Relaxed structures: Pnma SrRuO3(100) on F-43m ZnS(110)

1 cell of SrRuO3(100) on 2 of ZnS(110), with [001] along [001]; the film is strained by −3.2% and −3.5% in the plane and +3.7% along its normal. The learned potential PET-MAD placed the film on the substrate, for up to three pairs of terminations. DFT then relaxed up to 6 Å on each side of the interface, with the rest of the substrate held and the rest of the film rigid, and the same atoms of each slab alone.

The interface (30 O, 10 Ru, 20 S, 10 Sr and 20 Zn atoms), relaxed in r2SCAN+rVV10:
90
Lattice="0 5.3705 0 -7.595 0 0 0 0 46.08" pbc="T T F"
S -3.799 4.121 6.92
S -0.002 4.121 6.92
Zn -5.699 3.067 7.485
Zn -1.902 3.067 7.485
Zn -7.593 5.366 8.86
Zn -3.796 5.366 8.86
S -5.695 1.343 8.962
S -1.898 1.343 8.962
S -7.594 4.047 10.819
S -3.796 4.047 10.819
Zn -5.695 2.696 10.868
Zn -1.898 2.696 10.868
Zn -3.798 0 12.739
Zn 0 0 12.739
S -5.696 1.343 12.739
S -1.899 1.343 12.739
Zn -5.696 2.685 14.637
Zn -1.899 2.685 14.637
S -3.798 4.028 14.637
S 0 4.028 14.637
Zn -3.798 0 16.536
Zn 0 0 16.536
S -5.696 1.343 16.536
S -1.899 1.343 16.536
Zn -5.696 2.685 18.435
Zn -1.899 2.685 18.435
S -3.798 4.028 18.435
S 0 4.028 18.435
Zn -3.799 0.066 20.287
S -5.727 1.347 20.346
Zn -0.012 5.355 20.339
S -1.882 1.359 20.354
S -3.818 4.012 22.092
Zn -5.692 2.723 22.235
Zn -1.944 2.735 22.259
S -0.013 4.02 22.273
Zn -7.589 0.258 23.908
S -1.996 1.375 24.129
S -5.597 1.395 24.151
Zn -3.9 4.966 24.155
O -5.448 4.177 25.277
O -2.386 4.189 25.283
O -0.096 0.08 26.048
Sr -0.1 2.993 25.961
Ru -5.761 0.328 26.425
Ru -2.037 0.329 26.412
Sr -3.916 3.024 26.695
O -3.907 0.613 26.77
O -6.164 1.915 27.642
O -1.658 1.911 27.622
O -5.738 4.606 28.1
O -2.101 4.605 28.088
Sr -0.122 0.41 29.106
O -3.917 2.745 29.169
Ru -5.847 3.017 29.246
Ru -1.987 3.017 29.238
Sr -3.917 0.274 29.458
O -0.121 3.338 29.475
O -6.002 1.508 30.526
O -1.838 1.509 30.529
O -5.567 4.177 30.87
O -2.271 4.177 30.87
Sr -0.122 2.985 31.989
O -0.122 0.021 32.138
Ru -5.818 0.317 32.117
Ru -2.021 0.317 32.117
O -3.919 0.614 32.096
Sr -3.919 3.02 32.245
O -6.036 1.816 33.384
O -1.803 1.816 33.384
O -5.6 4.501 33.72
O -2.239 4.501 33.72
Sr -0.122 0.335 34.858
O -3.919 2.706 34.965
Ru -5.818 3.002 34.986
Ru -2.021 3.002 34.986
O -0.122 3.299 35.007
Sr -3.919 0.299 35.114
O -6.036 1.504 36.253
O -1.803 1.504 36.253
O -5.6 4.189 36.588
O -2.239 4.189 36.588
Sr -0.122 2.985 37.727
O -3.919 0.614 37.834
O -0.122 0.021 37.876
Ru -5.818 0.317 37.855
Ru -2.021 0.317 37.855
Sr -3.919 3.02 37.983
O -6.036 1.816 39.122
O -1.803 1.816 39.122

The strained slab of Pnma SrRuO3(100) alone (30 O, 10 Ru and 10 Sr atoms), relaxed in r2SCAN+rVV10:
50
Lattice="0 5.3705 0 -7.595 0 0 0 0 28" pbc="T T F"
O -2.159 4.209 7.138
O -5.733 4.196 7.182
Sr -0.178 3.061 7.996
O -3.954 0.714 8.123
Ru -2.071 0.329 8.21
Ru -5.796 0.247 8.323
O -0.144 0.192 8.323
Sr -3.915 3.127 8.477
O -6.048 1.947 9.454
O -1.845 1.933 9.485
O -2.257 4.57 9.986
O -5.618 4.676 10.01
Sr -0.166 0.462 10.916
O -3.954 2.75 11.091
Ru -5.858 3.051 11.12
Ru -2.05 3.054 11.148
O -0.15 3.369 11.204
Sr -3.923 0.333 11.394
O -6.062 1.535 12.401
O -1.829 1.531 12.421
O -5.614 4.205 12.772
O -2.273 4.204 12.762
Sr -0.14 3.013 13.872
O -0.14 0.049 14.021
Ru -5.836 0.345 14
Ru -2.039 0.345 14
O -3.938 0.642 13.979
Sr -3.938 3.048 14.128
O -6.054 1.844 15.267
O -1.821 1.844 15.267
O -5.618 4.529 15.602
O -2.257 4.529 15.602
Sr -0.14 0.363 16.741
O -3.938 2.734 16.848
Ru -5.836 3.03 16.869
Ru -2.039 3.03 16.869
O -0.14 3.327 16.89
Sr -3.938 0.327 16.997
O -6.054 1.532 18.135
O -1.821 1.532 18.135
O -5.618 4.217 18.471
O -2.257 4.217 18.471
Sr -0.14 3.013 19.609
Ru -5.836 0.345 19.738
Ru -2.039 0.345 19.738
O -3.938 0.642 19.717
O -0.14 0.049 19.759
Sr -3.938 3.048 19.866
O -6.054 1.844 21.004
O -1.821 1.844 21.004

The interface (30 O, 10 Ru, 20 S, 10 Sr and 20 Zn atoms), relaxed in r2SCAN+rVV10:
90
Lattice="0 5.3705 0 -7.595 0 0 0 0 48" pbc="T T F"
S -3.799 4.121 7.297
S -0.002 4.121 7.297
Zn -5.699 3.067 7.862
Zn -1.902 3.067 7.862
Zn -7.593 5.366 9.237
Zn -3.796 5.366 9.237
S -5.695 1.343 9.338
S -1.898 1.343 9.338
Zn -5.695 2.696 11.245
Zn -1.898 2.696 11.245
S -7.594 4.047 11.195
S -3.796 4.047 11.195
Zn -3.798 0 13.115
Zn 0 0 13.115
S -5.696 1.343 13.115
S -1.899 1.343 13.115
Zn -5.696 2.685 15.014
Zn -1.899 2.685 15.014
S -3.798 4.028 15.014
S 0 4.028 15.014
Zn -3.798 0 16.913
Zn 0 0 16.913
S -5.696 1.343 16.913
S -1.899 1.343 16.913
Zn -5.696 2.685 18.812
Zn -1.899 2.685 18.812
S -3.798 4.028 18.812
S 0 4.028 18.812
Zn 0 0.037 20.678
S -5.682 1.353 20.719
S -1.913 1.353 20.719
Zn -3.798 5.359 20.719
S 0 4.008 22.527
Zn -5.684 2.705 22.622
Zn -1.912 2.705 22.622
S -3.798 4.065 22.663
Zn 0 0.066 24.273
Zn -3.798 0.244 24.388
S -5.748 1.461 24.577
S -1.848 1.461 24.577
O -0.001 4.678 26.134
O -3.798 5.167 26.392
Ru -5.664 4.998 26.576
Ru -1.932 4.998 26.576
Sr -0.001 2.267 26.847
O -5.506 3.412 27.646
O -2.092 3.412 27.646
O -6.006 0.76 28.177
O -1.591 0.76 28.177
Sr -3.798 4.987 29.135
Ru -5.677 2.387 29.324
Ru -1.92 2.387 29.324
O -0.001 2.725 29.322
O -3.799 2.046 29.443
Sr -0.001 5.128 29.686
O -5.456 3.921 30.618
O -2.141 3.921 30.619
O -5.92 1.243 30.983
O -1.677 1.243 30.983
Sr -3.799 2.409 32.087
O -3.799 0.003 32.236
O -0.001 4.78 32.194
Ru -5.697 5.077 32.215
Ru -1.9 5.077 32.215
Sr -0.001 2.374 32.343
O -5.479 3.578 33.481
O -2.118 3.578 33.481
O -5.915 0.893 33.817
O -1.682 0.893 33.817
Sr -3.799 5.059 34.955
O -3.799 2.095 35.105
Ru -5.697 2.391 35.084
Ru -1.9 2.391 35.084
O -0.001 2.688 35.063
Sr -0.001 5.094 35.212
O -5.479 3.89 36.35
O -2.118 3.89 36.35
O -5.915 1.205 36.686
O -1.682 1.205 36.686
Sr -3.799 2.409 37.824
O -0.001 4.78 37.931
O -3.799 0.003 37.973
Ru -5.697 5.077 37.952
Ru -1.9 5.077 37.952
Sr -0.001 2.374 38.081
O -5.479 3.578 39.219
O -2.118 3.578 39.219
O -5.915 0.893 39.555
O -1.682 0.893 39.555
Sr -3.799 5.059 40.693

The strained slab of Pnma SrRuO3(100) alone (30 O, 10 Ru and 10 Sr atoms), relaxed in r2SCAN+rVV10:
50
Lattice="0 5.3705 0 -7.595 0 0 0 0 28" pbc="T T F"
O -0.003 4.938 6.542
O -3.8 0.1 6.702
Ru -5.656 5.144 6.908
Ru -1.945 5.145 6.908
Sr -0.003 2.432 7.271
O -5.545 3.613 8.216
O -2.054 3.614 8.216
O -5.953 0.936 8.543
O -1.646 0.938 8.54
Sr -3.8 5.066 9.533
O -0.002 2.75 9.738
Ru -5.679 2.443 9.761
Ru -1.921 2.443 9.761
O -3.8 2.129 9.913
Sr -0.003 5.184 10.022
O -5.471 3.982 11.055
O -2.129 3.982 11.055
O -5.942 1.29 11.385
O -1.658 1.29 11.384
Sr -3.8 2.485 12.512
O -0.003 4.856 12.619
Ru -5.699 5.152 12.64
Ru -1.901 5.152 12.64
O -3.8 0.078 12.661
Sr -0.003 2.449 12.768
O -5.481 3.654 13.907
O -2.119 3.654 13.907
O -5.917 0.968 14.242
O -1.684 0.968 14.242
Sr -3.8 5.135 15.381
O -3.8 2.17 15.53
Ru -5.699 2.467 15.509
Ru -1.901 2.467 15.509
O -0.003 2.764 15.488
Sr -0.003 5.17 15.637
O -5.481 3.966 16.776
O -2.119 3.966 16.776
O -5.917 1.28 17.111
O -1.684 1.28 17.111
Sr -3.8 2.485 18.25
O -3.8 0.078 18.399
O -0.003 4.856 18.357
Ru -5.699 5.152 18.378
Ru -1.901 5.152 18.378
Sr -0.003 2.449 18.506
O -5.481 3.654 19.644
O -2.119 3.654 19.644
O -5.917 0.968 19.98
O -1.684 0.968 19.98
Sr -3.8 5.135 21.118

The interface (30 O, 10 Ru, 20 S, 10 Sr and 20 Zn atoms), relaxed in r2SCAN+rVV10:
90
Lattice="0 5.3705 0 -7.595 0 0 0 0 46.08" pbc="T T F"
S -3.799 4.121 6.637
S -0.002 4.121 6.637
Zn -5.699 3.067 7.203
Zn -1.902 3.067 7.203
Zn -7.593 5.366 8.578
Zn -3.796 5.366 8.578
S -5.695 1.343 8.679
S -1.898 1.343 8.679
S -7.594 4.047 10.536
S -3.796 4.047 10.536
Zn -5.695 2.696 10.585
Zn -1.898 2.696 10.585
Zn -3.798 0 12.456
Zn 0 0 12.456
S -5.696 1.343 12.456
S -1.899 1.343 12.456
Zn -5.696 2.685 14.355
Zn -1.899 2.685 14.355
S -3.798 4.028 14.355
S 0 4.028 14.355
Zn -3.798 0 16.253
Zn 0 0 16.253
S -5.696 1.343 16.253
S -1.899 1.343 16.253
Zn -5.696 2.685 18.152
Zn -1.899 2.685 18.152
S -3.798 4.028 18.152
S 0 4.028 18.152
Zn -7.592 0.016 20.021
S -1.906 1.335 20.03
S -5.691 1.343 20.076
Zn -3.802 5.362 20.068
Zn -1.874 2.683 21.922
S 0 4.035 21.891
Zn -5.707 2.709 21.967
S -3.786 4.003 21.97
S -1.821 1.117 23.644
Zn -7.284 0.053 23.751
Zn -4.278 5.148 23.893
S -5.583 1.67 24.053
O -6.079 4.351 24.873
O -1.977 1.972 25.051
O -3.776 5.278 25.828
Ru -5.72 0.341 26.286
Ru -1.927 0.305 26.334
Sr -7.562 3.042 26.38
O -0.045 0.593 26.488
Sr -3.84 2.927 26.587
O -1.821 4.127 27.586
O -5.831 4.246 27.665
O -5.446 1.573 27.927
O -2.206 1.517 28.052
Sr -0.029 0.289 29.044
O -0.035 2.751 29.158
Ru -5.715 3.026 29.239
Ru -1.949 3.013 29.256
O -3.828 3.341 29.29
Sr -3.862 0.387 29.463
O -5.984 4.53 30.512
O -1.7 4.566 30.501
O -5.539 1.854 30.814
O -2.136 1.885 30.858
Sr -0.042 3.051 31.972
O -3.84 0.051 32.079
Ru -5.739 0.348 32.1
Ru -1.941 0.348 32.1
O -0.042 0.644 32.121
Sr -3.84 3.015 32.228
O -5.957 4.22 33.366
O -1.723 4.22 33.366
O -5.521 1.534 33.702
O -2.159 1.534 33.702
Sr -0.042 0.33 34.84
O -3.84 3.33 34.948
O -0.042 2.736 34.99
Ru -5.739 3.033 34.969
Ru -1.941 3.033 34.969
Sr -3.84 0.365 35.097
O -5.957 4.532 36.235
O -1.723 4.532 36.235
O -5.521 1.846 36.571
O -2.159 1.846 36.571
Sr -0.042 3.051 37.709
O -3.84 0.051 37.816
Ru -5.739 0.348 37.837
Ru -1.941 0.348 37.837
O -0.042 0.644 37.858
Sr -3.84 3.015 37.966
O -1.723 4.22 39.104
O -5.521 1.534 39.44

The strained slab of Pnma SrRuO3(100) alone (30 O, 10 Ru and 10 Sr atoms), relaxed in r2SCAN+rVV10:
50
Lattice="0 5.3705 0 -7.595 0 0 0 0 28" pbc="T T F"
O -2.032 1.705 7.126
O -5.554 3.896 7.147
O -7.524 0.268 7.811
Sr -7.565 2.798 8.05
Ru -1.844 0.232 8.217
Ru -5.687 5.326 8.3
Sr -3.735 2.807 8.385
O -3.774 0.017 8.555
O -1.572 4.046 9.491
O -5.752 1.605 9.607
O -6.129 4.305 9.801
O -1.893 1.421 9.948
O -3.809 3.176 10.899
Sr -0.039 0.255 11.149
Ru -5.723 2.923 11.114
Ru -1.894 2.948 11.126
Sr -3.828 0.306 11.221
O -0.018 2.701 11.407
O -1.809 4.478 12.431
O -5.853 4.406 12.481
O -5.438 1.712 12.655
O -2.197 1.787 12.717
Sr -0.03 3.002 13.872
O -3.827 0.002 13.979
Ru -5.726 0.299 14
Ru -1.929 0.299 14
O -0.03 0.596 14.021
Sr -3.827 2.967 14.128
O -5.944 4.171 15.267
O -1.71 4.171 15.267
O -5.508 1.486 15.602
O -2.146 1.486 15.602
Sr -0.03 0.281 16.741
O -3.827 3.281 16.848
O -0.03 2.688 16.89
Ru -5.726 2.984 16.869
Ru -1.929 2.984 16.869
Sr -3.827 0.317 16.997
O -5.944 4.483 18.135
O -1.71 4.483 18.135
O -5.508 1.798 18.471
O -2.146 1.798 18.471
Sr -0.03 3.002 19.609
O -3.827 0.002 19.717
Ru -5.726 0.299 19.738
Ru -1.929 0.299 19.738
O -0.03 0.596 19.759
Sr -3.827 2.967 19.866
O -1.71 4.171 21.004
O -5.508 1.486 21.34
